Relaxed structures: MgMoO4

Superlattices of MgMoO4 and MnMoO4 were built with (001) interfaces. Each has n planes of Mg and then n of Mn, and n was varied. Each stands free: its atoms and lattice relaxed, so the two kinds of layer share one in-plane lattice. The two pure crystals are given unstrained, in the same structure.

MgMnMo2O8 (P2), 1 + 1 superlattice, spin-polarized, relaxed in PBEsol (VASP):
{"group": "P2", "cell": {"a": 4.678, "b": 5.667, "c": 4.908, "beta": 90.4}, "sites": [["Mg", "1b", 0, 0.8256, 0.5], ["Mn", "1a", 0, 0.174, 0], ["Mo", "1c", 0.5, 0.6849, 0], ["Mo", "1d", 0.5, 0.3176, 0.5], ["O", "2e", 0.2399, 0.1224, 0.3477], ["O", "2e", 0.2413, 0.8788, 0.8484], ["O", "2e", 0.2796, 0.3913, 0.8142], ["O", "2e", 0.285, 0.6063, 0.312]]}

MgMnMo2O8 (P-1), 2 + 2 superlattice, spin-polarized, not the ground state, relaxed in PBEsol (VASP):
{"group": "P-1", "cell": {"a": 4.68, "b": 5.672, "c": 9.818, "alpha": 89.98, "beta": 89.59, "gamma": 89.92}, "sites": [["Mg", "2i", 0.0004, 0.8256, 0.8752], ["Mn", "2i", 0.0002, 0.1766, 0.6264], ["Mo", "2i", 0.4987, 0.3161, 0.3744], ["Mo", "2i", 0.4994, 0.6841, 0.1241], ["O", "2i", 0.2396, 0.1219, 0.4516], ["O", "2i", 0.241, 0.8779, 0.2013], ["O", "2i", 0.2411, 0.8788, 0.7004], ["O", "2i", 0.2421, 0.1222, 0.9504], ["O", "2i", 0.2806, 0.3928, 0.7189], ["O", "2i", 0.282, 0.6083, 0.4679], ["O", "2i", 0.2828, 0.6067, 0.9693], ["O", "2i", 0.2845, 0.3927, 0.2186]]}
